Relaxed structures from a DFT study of Cu on Ru's site at the antiphase boundary on (110) in RuAl (Pm-3m)

They can include metastable forms and reference structures, such as a clean host or a free molecule. Learned potentials proposed many of the starting structures, and made any amorphous part.

A guest at one site (Al66CuRu65), relaxed in r2SCAN:
132
Lattice="0 8.4377 0 -8.9495 0 0 -1.4916 0.5593 23.3739" pbc="T T T"
Ru -8.94 1.816 0.946
Ru -5.959 1.815 0.943
Ru -2.972 1.815 0.945
Al -7.451 3.926 0.949
Al -4.466 3.925 0.945
Al -1.482 3.926 0.949
Ru -8.94 6.034 0.946
Ru -5.957 6.033 0.95
Ru -2.974 6.034 0.949
Al -7.452 8.144 0.947
Al -4.466 8.145 0.946
Al -1.481 8.144 0.947
Al -4.465 1.82 3.047
Al -7.451 1.822 3.056
Al -1.478 1.821 3.057
Ru -8.939 3.933 3.059
Ru -5.954 3.931 3.054
Ru -2.975 3.93 3.055
Al -7.45 6.038 3.065
Al -4.464 6.041 3.065
Al -1.48 6.038 3.064
Ru -8.938 8.147 3.056
Ru -5.957 8.148 3.053
Ru -2.972 8.148 3.053
Ru -8.94 1.824 5.169
Ru -5.948 1.825 5.15
Ru -2.982 1.824 5.15
Al -7.444 3.932 5.168
Al -4.465 3.938 5.174
Al -1.487 3.932 5.169
Ru -8.941 6.049 5.171
Ru -5.958 6.045 5.171
Ru -2.97 6.046 5.172
Al -4.466 8.146 5.168
Al -7.448 8.153 5.173
Al -1.483 8.153 5.172
Al -7.432 1.819 7.22
Al -4.466 1.815 7.248
Al -1.5 1.82 7.22
Ru -8.94 3.919 7.299
Ru -5.962 3.917 7.298
Ru -2.972 3.917 7.297
Al -7.449 6.037 7.266
Al -4.466 6.031 7.261
Al -1.484 6.036 7.268
Ru -8.941 8.161 7.324
Ru -5.957 8.151 7.293
Ru -2.976 8.151 7.293
Al -7.462 3.973 9.338
Al -4.463 3.963 9.321
Al -1.468 3.971 9.338
Al -1.51 8.149 9.336
Al -7.418 8.15 9.335
Al -4.464 8.178 9.329
Cu -8.94 1.81 9.377
Ru -5.968 1.848 9.473
Ru -2.962 1.846 9.472
Ru -5.945 6.047 9.48
Ru -2.981 6.047 9.482
Ru -8.939 6.057 9.48
Ru -7.455 2.347 11.538
Ru -1.485 2.347 11.537
Ru -4.472 2.351 11.565
Ru -7.463 6.592 11.58
Ru -4.472 6.579 11.575
Ru -1.482 6.593 11.581
Al -8.947 4.449 11.727
Al -5.967 4.458 11.725
Al -2.973 4.456 11.726
Al -5.967 8.667 11.741
Al -2.974 8.669 11.74
Al -8.946 8.695 11.761
Al -8.947 2.371 13.786
Al -5.975 2.372 13.773
Al -2.961 2.373 13.77
Ru -7.452 4.483 13.759
Ru -4.47 4.473 13.755
Ru -1.486 4.484 13.76
Al -8.943 6.591 13.796
Al -5.958 6.592 13.789
Al -2.982 6.591 13.791
Ru -7.452 8.697 13.782
Ru -4.468 8.708 13.769
Ru -1.487 8.695 13.783
Ru -7.452 2.367 15.881
Ru -4.469 2.367 15.874
Ru -1.489 2.368 15.883
Al -8.945 4.477 15.882
Al -5.961 4.476 15.88
Al -2.979 4.477 15.879
Ru -7.452 6.581 15.886
Ru -4.472 6.582 15.883
Ru -1.488 6.581 15.886
Al -8.945 8.696 15.893
Al -5.959 8.697 15.889
Al -2.98 8.696 15.891
Al -8.944 2.37 17.988
Al -5.96 2.37 17.986
Al -2.981 2.369 17.987
Ru -7.454 4.479 17.997
Ru -4.471 4.48 17.995
Ru -1.489 4.479 17.997
Al -8.945 6.589 17.99
Al -5.961 6.588 17.99
Al -2.98 6.59 17.99
Ru -7.453 8.7 18
Ru -4.472 8.699 18
Ru -1.487 8.7 18
Ru -7.452 2.376 20.101
Ru -4.47 2.376 20.102
Ru -1.487 2.376 20.101
Al -8.944 4.484 20.106
Al -5.96 4.483 20.106
Al -2.979 4.484 20.105
Ru -7.453 6.594 20.103
Ru -4.471 6.594 20.103
Ru -1.487 6.594 20.101
Al -8.944 8.703 20.106
Al -5.96 8.703 20.108
Al -2.978 8.702 20.106
Al -8.944 2.375 22.209
Al -5.959 2.375 22.211
Al -2.976 2.375 22.21
Ru -7.452 4.485 22.213
Ru -4.467 4.484 22.213
Ru -1.485 4.485 22.213
Al -8.942 6.593 22.212
Al -5.959 6.594 22.214
Al -2.977 6.594 22.212
Ru -7.452 8.703 22.213
Ru -4.467 8.703 22.214
Ru -1.484 8.701 22.212

A guest at one site (Al66CuRu65), relaxed in r2SCAN:
132
Lattice="0 8.4377 0 -8.9495 0 0 -1.4916 0.5593 23.3739" pbc="T T T"
Ru -8.94 1.819 0.95
Ru -5.957 1.815 0.947
Ru -2.973 1.816 0.948
Al -4.466 3.925 0.945
Ru -5.957 6.033 0.95
Al -7.455 8.145 0.943
Al -4.465 8.144 0.923
Al -1.477 8.144 0.943
Al -7.456 3.926 0.951
Al -1.476 3.926 0.952
Ru -8.94 6.031 0.951
Ru -2.973 6.032 0.95
Ru -5.958 3.929 3.048
Ru -2.97 3.928 3.05
Ru -5.94 8.147 3.029
Ru -2.988 8.146 3.03
Al -7.451 1.819 3.064
Al -4.464 1.827 3.062
Al -1.477 1.819 3.064
Ru -8.938 3.929 3.068
Al -7.452 6.038 3.069
Al -4.465 6.03 3.066
Al -1.477 6.038 3.068
Ru -8.939 8.147 3.055
Al -7.408 8.148 5.106
Al -1.521 8.148 5.106
Ru -8.939 1.787 5.196
Ru -5.957 1.818 5.165
Ru -2.971 1.818 5.166
Al -7.45 3.929 5.169
Al -4.465 3.928 5.156
Al -1.479 3.928 5.169
Ru -5.959 6.042 5.172
Ru -2.97 6.042 5.171
Ru -8.939 6.076 5.205
Al -4.465 8.145 5.164
Al -4.466 1.795 7.253
Al -7.413 1.857 7.253
Al -1.518 1.856 7.253
Ru -8.941 3.917 7.294
Ru -5.939 3.922 7.287
Ru -2.993 3.921 7.288
Al -7.424 5.987 7.264
Al -4.465 6.043 7.26
Al -1.508 5.985 7.264
Ru -6.01 8.136 7.284
Ru -2.92 8.136 7.284
Cu -8.94 8.152 7.257
Al -7.445 3.947 9.321
Al -1.482 3.946 9.324
Al -4.464 3.955 9.333
Al -4.463 8.168 9.306
Ru -8.937 1.783 9.43
Ru -8.937 6.066 9.449
Al -7.43 8.169 9.364
Al -1.498 8.169 9.367
Ru -5.954 1.824 9.47
Ru -2.972 1.824 9.471
Ru -5.96 6.053 9.477
Ru -2.966 6.052 9.477
Ru -7.463 2.359 11.554
Ru -4.474 2.358 11.566
Ru -1.484 2.36 11.556
Ru -7.452 6.58 11.576
Ru -4.472 6.569 11.574
Ru -1.493 6.582 11.578
Al -8.949 4.469 11.725
Al -5.966 4.451 11.733
Al -2.978 4.452 11.733
Al -8.948 8.674 11.735
Al -5.958 8.673 11.739
Al -2.984 8.674 11.74
Al -8.945 2.38 13.786
Al -5.966 2.38 13.786
Al -2.974 2.379 13.787
Ru -7.455 4.489 13.765
Ru -4.47 4.484 13.766
Ru -1.486 4.488 13.767
Al -8.945 6.599 13.794
Al -5.96 6.598 13.794
Al -2.98 6.598 13.795
Ru -7.454 8.707 13.768
Ru -4.47 8.708 13.769
Ru -1.486 8.706 13.77
Ru -7.455 2.372 15.885
Ru -4.472 2.37 15.883
Ru -1.487 2.371 15.886
Al -8.946 4.483 15.886
Al -5.962 4.482 15.883
Al -2.98 4.482 15.884
Ru -7.454 6.588 15.889
Ru -4.472 6.59 15.889
Ru -1.488 6.589 15.89
Al -8.944 8.701 15.886
Al -5.963 8.702 15.885
Al -2.979 8.701 15.886
Al -8.945 2.374 17.991
Al -5.962 2.374 17.991
Al -2.981 2.374 17.99
Ru -7.453 4.483 17.999
Ru -4.472 4.484 17.999
Ru -1.489 4.484 17.999
Al -8.945 6.592 17.993
Al -5.963 6.593 17.994
Al -2.98 6.593 17.993
Ru -7.454 8.703 17.998
Ru -4.472 8.703 17.998
Ru -1.488 8.703 17.997
Ru -7.453 2.378 20.104
Ru -4.47 2.378 20.104
Ru -1.487 2.379 20.103
Al -8.943 4.486 20.105
Al -5.961 4.486 20.108
Al -2.98 4.486 20.105
Ru -7.454 6.597 20.106
Ru -4.47 6.597 20.106
Ru -1.487 6.595 20.104
Al -8.945 8.705 20.102
Al -5.961 8.705 20.106
Al -2.977 8.705 20.102
Al -8.944 2.376 22.214
Al -5.959 2.375 22.212
Al -2.975 2.376 22.214
Ru -7.452 4.485 22.214
Ru -4.466 4.485 22.215
Ru -1.485 4.485 22.21
Al -8.944 6.593 22.215
Al -5.959 6.595 22.214
Al -2.975 6.594 22.216
Ru -7.455 8.704 22.208
Ru -4.463 8.703 22.208
Ru -1.484 8.703 22.209

A guest at one site (Al66CuRu65), relaxed in r2SCAN:
132
Lattice="0 8.4377 0 -8.9495 0 0 -1.4916 0.5593 23.3739" pbc="T T T"
Ru -8.94 1.815 0.949
Ru -5.943 1.814 0.929
Ru -2.988 1.814 0.931
Al -4.466 3.932 0.947
Ru -5.961 6.033 0.942
Ru -2.969 6.033 0.943
Al -4.466 8.136 0.948
Al -7.456 3.925 0.953
Al -1.476 3.924 0.953
Ru -8.94 6.033 0.959
Al -7.456 8.144 0.955
Al -1.476 8.144 0.955
Al -7.415 1.817 3.011
Al -1.514 1.817 3.01
Al -4.465 6.036 3.041
Al -4.466 1.818 3.068
Ru -8.939 3.89 3.09
Ru -5.959 3.927 3.05
Ru -2.97 3.926 3.051
Al -7.455 6.037 3.064
Al -1.475 6.037 3.064
Ru -5.958 8.146 3.052
Ru -2.972 8.147 3.053
Ru -8.939 8.184 3.092
Cu -8.94 1.819 5.168
Ru -6.014 1.819 5.166
Ru -2.915 1.819 5.165
Al -4.466 3.899 5.161
Al -7.414 3.976 5.162
Al -1.517 3.977 5.162
Ru -8.94 6.039 5.169
Ru -5.926 6.038 5.161
Ru -3.005 6.038 5.161
Al -7.417 8.097 5.164
Al -1.515 8.097 5.164
Al -4.465 8.171 5.163
Al -4.465 1.809 7.249
Ru -8.941 3.879 7.241
Al -7.449 6.031 7.247
Al -1.482 6.03 7.247
Ru -8.941 8.186 7.244
Al -7.412 1.81 7.306
Al -1.52 1.81 7.307
Ru -5.959 3.92 7.281
Ru -2.973 3.92 7.282
Al -4.467 6.029 7.271
Ru -5.959 8.141 7.283
Ru -2.973 8.14 7.283
Al -7.45 3.946 9.309
Al -1.477 3.945 9.311
Al -4.464 3.951 9.32
Al -7.455 8.163 9.309
Al -4.464 8.162 9.318
Al -1.472 8.163 9.31
Ru -8.939 1.827 9.473
Ru -5.947 1.826 9.489
Ru -2.98 1.826 9.49
Ru -8.937 6.033 9.452
Ru -5.96 6.043 9.478
Ru -2.966 6.043 9.477
Ru -7.454 2.358 11.575
Ru -4.472 2.359 11.585
Ru -1.489 2.358 11.577
Ru -7.46 6.579 11.566
Ru -4.473 6.575 11.571
Ru -1.488 6.579 11.567
Al -8.947 4.456 11.719
Al -5.964 4.455 11.73
Al -2.978 4.454 11.73
Al -8.947 8.676 11.731
Al -5.964 8.67 11.731
Al -2.979 8.671 11.732
Al -8.944 2.382 13.793
Al -5.963 2.382 13.795
Al -2.977 2.382 13.795
Ru -7.454 4.491 13.764
Ru -4.469 4.49 13.768
Ru -1.485 4.491 13.766
Al -8.945 6.601 13.791
Al -5.962 6.6 13.79
Al -2.977 6.6 13.791
Ru -7.453 8.708 13.768
Ru -4.47 8.707 13.768
Ru -1.486 8.708 13.769
Ru -7.454 2.373 15.888
Ru -4.47 2.373 15.887
Ru -1.486 2.373 15.888
Al -8.944 4.485 15.885
Al -5.962 4.484 15.884
Al -2.979 4.485 15.885
Ru -7.453 6.592 15.888
Ru -4.472 6.592 15.887
Ru -1.488 6.591 15.889
Al -8.944 8.703 15.886
Al -5.962 8.704 15.886
Al -2.979 8.703 15.886
Al -8.945 2.375 17.99
Al -5.961 2.375 17.992
Al -2.979 2.375 17.989
Ru -7.453 4.486 18
Ru -4.471 4.486 17.999
Ru -1.487 4.487 17.999
Al -8.943 6.594 17.992
Al -5.962 6.594 17.995
Al -2.981 6.594 17.992
Ru -7.454 8.704 18
Ru -4.471 8.704 18
Ru -1.488 8.703 18
Ru -7.456 2.379 20.101
Ru -4.467 2.378 20.1
Ru -1.486 2.378 20.101
Al -8.945 4.488 20.107
Al -5.96 4.486 20.108
Al -2.977 4.487 20.107
Ru -7.454 6.598 20.107
Ru -4.469 6.598 20.106
Ru -1.487 6.597 20.101
Al -8.945 8.705 20.108
Al -5.96 8.706 20.108
Al -2.977 8.705 20.108
Al -8.948 2.376 22.211
Al -5.958 2.376 22.195
Al -2.972 2.376 22.211
Ru -7.452 4.485 22.214
Ru -4.466 4.486 22.215
Ru -1.484 4.488 22.213
Al -8.949 6.594 22.217
Al -5.959 6.595 22.213
Al -2.969 6.594 22.218
Ru -7.452 8.704 22.215
Ru -4.466 8.703 22.216
Ru -1.485 8.701 22.215

A guest at one site (Al66CuRu65), relaxed in r2SCAN:
132
Lattice="0 8.4377 0 -8.9495 0 0 -1.4916 0.5593 23.3739" pbc="T T T"
Cu -8.94 1.813 0.945
Ru -6.011 1.812 0.946
Ru -2.918 1.812 0.946
Al -4.467 3.896 0.943
Al -7.422 3.968 0.944
Al -1.51 3.968 0.944
Ru -8.94 6.031 0.948
Ru -5.928 6.031 0.946
Ru -3.003 6.03 0.948
Al -7.421 8.096 0.944
Al -1.512 8.095 0.944
Al -4.466 8.168 0.943
Al -4.465 1.814 3.047
Ru -8.94 3.889 3.017
Ru -5.958 3.922 3.049
Ru -2.971 3.923 3.05
Ru -5.96 8.144 3.05
Ru -8.94 8.176 3.016
Al -7.421 1.815 3.1
Al -1.509 1.815 3.101
Al -7.453 6.033 3.054
Al -4.466 6.034 3.073
Al -1.477 6.032 3.053
Ru -2.97 8.143 3.05
Ru -8.941 1.818 5.16
Ru -5.944 1.817 5.175
Ru -2.987 1.818 5.176
Al -7.455 3.925 5.156
Al -4.466 3.931 5.16
Al -1.477 3.925 5.156
Ru -8.94 6.037 5.151
Ru -5.959 6.037 5.166
Ru -2.971 6.036 5.165
Al -7.455 8.144 5.157
Al -4.466 8.137 5.161
Al -1.477 8.144 5.158
Al -7.454 1.808 7.257
Al -4.467 1.808 7.272
Al -1.479 1.808 7.257
Ru -8.941 3.921 7.278
Ru -5.959 3.92 7.279
Ru -2.974 3.92 7.279
Al -7.456 6.027 7.253
Al -4.467 6.027 7.258
Al -1.476 6.027 7.252
Ru -8.942 8.135 7.279
Ru -5.959 8.137 7.28
Ru -2.975 8.138 7.28
Al -7.448 3.954 9.316
Al -4.465 3.953 9.317
Al -1.481 3.954 9.316
Al -7.449 8.172 9.316
Al -4.465 8.171 9.318
Al -1.481 8.171 9.316
Ru -8.94 1.831 9.478
Ru -5.958 1.831 9.479
Ru -2.971 1.83 9.477
Ru -5.955 6.05 9.476
Ru -2.971 6.048 9.475
Ru -8.938 6.05 9.479
Ru -7.454 2.363 11.576
Ru -4.472 2.363 11.574
Ru -1.488 2.362 11.575
Ru -7.454 6.581 11.576
Ru -4.473 6.581 11.572
Ru -1.488 6.581 11.574
Al -8.945 4.459 11.732
Al -5.962 4.459 11.732
Al -2.98 4.459 11.731
Al -8.945 8.677 11.732
Al -5.962 8.677 11.732
Al -2.98 8.677 11.732
Al -8.944 2.382 13.791
Al -5.96 2.382 13.793
Al -2.977 2.382 13.79
Ru -7.452 4.491 13.769
Ru -4.468 4.491 13.769
Ru -1.486 4.491 13.769
Al -8.943 6.601 13.792
Al -5.959 6.601 13.794
Al -2.979 6.601 13.791
Ru -7.452 8.709 13.769
Ru -4.469 8.709 13.769
Ru -1.485 8.708 13.769
Ru -7.456 2.374 15.885
Ru -4.467 2.374 15.885
Ru -1.486 2.374 15.887
Al -8.946 4.486 15.888
Al -5.961 4.485 15.887
Al -2.978 4.486 15.888
Ru -7.454 6.593 15.891
Ru -4.469 6.592 15.89
Ru -1.487 6.593 15.886
Al -8.945 8.704 15.887
Al -5.961 8.705 15.887
Al -2.977 8.704 15.888
Al -8.948 2.374 17.991
Al -5.961 2.375 17.976
Al -2.976 2.375 17.991
Ru -7.455 4.486 18.001
Ru -4.47 4.486 18.002
Ru -1.487 4.488 18.003
Al -8.952 6.593 17.997
Al -5.962 6.593 17.993
Al -2.972 6.594 17.997
Ru -7.454 8.703 18.001
Ru -4.47 8.703 18.002
Ru -1.487 8.701 18.002
Ru -7.44 2.378 20.087
Ru -4.483 2.377 20.088
Ru -1.486 2.378 20.104
Al -8.949 4.486 20.114
Al -5.961 4.493 20.11
Al -2.972 4.485 20.115
Ru -7.457 6.596 20.1
Ru -4.466 6.596 20.1
Ru -1.487 6.597 20.114
Al -8.95 8.705 20.114
Al -5.961 8.698 20.11
Al -2.972 8.705 20.114
Al -8.911 2.374 22.166
Al -5.96 2.374 22.222
Al -3.007 2.375 22.165
Ru -1.484 4.449 22.245
Ru -7.453 4.484 22.212
Ru -4.466 4.483 22.213
Al -8.948 6.593 22.217
Al -5.959 6.593 22.197
Al -2.971 6.592 22.217
Ru -7.454 8.702 22.212
Ru -4.465 8.703 22.213
Ru -1.485 8.736 22.246

A guest at one site (Al66CuRu65), relaxed in r2SCAN:
132
Lattice="0 8.4377 0 -8.9495 0 0 -1.4916 0.5593 23.3739" pbc="T T T"
Ru -8.938 1.812 0.946
Ru -5.957 1.778 0.91
Ru -2.976 1.811 0.945
Al -7.445 3.922 0.94
Al -4.471 3.922 0.94
Ru -8.937 6.031 0.946
Ru -2.976 6.032 0.945
Ru -5.957 6.064 0.912
Al -1.482 8.142 0.935
Al -1.483 3.923 0.958
Al -7.479 8.142 0.989
Al -4.436 8.142 0.989
Al -7.441 1.814 3.049
Al -4.472 1.814 3.049
Ru -5.956 3.923 3.041
Al -7.442 6.033 3.049
Al -4.471 6.033 3.05
Ru -5.956 8.141 3.05
Al -1.482 1.821 3.053
Ru -8.936 3.923 3.056
Ru -2.976 3.923 3.055
Al -1.482 6.026 3.053
Ru -8.953 8.142 3.068
Ru -2.959 8.142 3.066
Ru -8.939 1.817 5.159
Ru -5.957 1.818 5.159
Ru -2.974 1.818 5.159
Al -7.441 3.923 5.161
Al -4.473 3.923 5.16
Al -1.483 3.923 5.165
Ru -8.939 6.034 5.159
Ru -5.957 6.033 5.158
Ru -2.974 6.034 5.159
Al -7.444 8.142 5.166
Al -4.469 8.142 5.165
Al -1.483 8.142 5.181
Al -7.448 1.807 7.255
Al -4.466 1.807 7.255
Al -1.484 1.806 7.255
Ru -8.941 3.917 7.28
Ru -5.958 3.917 7.286
Ru -2.975 3.917 7.28
Al -7.448 6.025 7.255
Al -4.467 6.025 7.255
Al -1.484 6.026 7.256
Ru -8.939 8.136 7.285
Ru -5.958 8.137 7.283
Ru -2.978 8.136 7.285
Al -7.449 3.949 9.32
Al -1.481 3.95 9.317
Al -4.463 3.95 9.32
Al -7.447 8.168 9.321
Al -4.465 8.169 9.321
Al -1.482 8.169 9.319
Ru -8.938 1.826 9.475
Ru -5.956 1.827 9.476
Ru -2.972 1.828 9.476
Ru -8.939 6.045 9.475
Ru -5.956 6.045 9.477
Ru -2.972 6.047 9.476
Ru -7.454 2.365 11.573
Ru -4.472 2.364 11.575
Ru -1.489 2.363 11.573
Ru -7.454 6.582 11.574
Ru -4.472 6.584 11.575
Ru -1.489 6.581 11.574
Al -8.947 4.459 11.73
Al -5.961 4.46 11.73
Al -2.979 4.46 11.732
Al -8.945 8.678 11.728
Al -5.964 8.679 11.729
Al -2.979 8.678 11.731
Al -8.943 2.385 13.795
Al -5.963 2.385 13.795
Al -2.977 2.384 13.794
Ru -7.453 4.492 13.764
Ru -4.469 4.492 13.769
Ru -1.486 4.492 13.769
Al -8.944 6.602 13.795
Al -5.962 6.603 13.795
Al -2.977 6.603 13.795
Ru -7.452 8.71 13.767
Ru -4.471 8.711 13.765
Ru -1.483 8.711 13.765
Ru -7.454 2.377 15.891
Ru -4.471 2.375 15.891
Ru -1.487 2.376 15.891
Al -8.937 4.486 15.889
Al -5.969 4.486 15.889
Al -2.978 4.486 15.885
Ru -7.453 6.591 15.891
Ru -4.471 6.593 15.891
Ru -1.486 6.592 15.891
Al -8.942 8.705 15.885
Al -5.966 8.705 15.884
Al -2.977 8.705 15.869
Al -8.939 2.376 18
Al -5.968 2.376 18
Al -2.979 2.383 17.997
Ru -7.454 4.486 18.009
Ru -4.474 4.486 17.994
Ru -1.485 4.486 17.995
Al -8.938 6.595 18.001
Al -5.969 6.595 18.001
Al -2.978 6.588 17.996
Ru -7.454 8.706 18
Ru -4.457 8.705 17.981
Ru -1.501 8.705 17.984
Ru -7.453 2.345 20.138
Ru -4.473 2.378 20.104
Ru -1.484 2.377 20.105
Al -8.939 4.487 20.11
Al -5.966 4.487 20.11
Al -2.977 4.487 20.091
Ru -7.453 6.632 20.14
Ru -4.472 6.598 20.104
Ru -1.485 6.599 20.105
Al -8.974 8.705 20.061
Al -5.931 8.706 20.06
Al -2.978 8.706 20.115
Al -8.971 2.42 22.212
Al -5.931 2.42 22.212
Al -2.976 2.35 22.212
Ru -7.451 4.484 22.212
Ru -4.44 4.485 22.212
Ru -1.512 4.484 22.212
Al -8.971 6.548 22.212
Al -5.931 6.549 22.212
Al -2.976 6.619 22.212
Cu -7.451 8.703 22.212
Ru -4.521 8.703 22.212
Ru -1.432 8.703 22.212
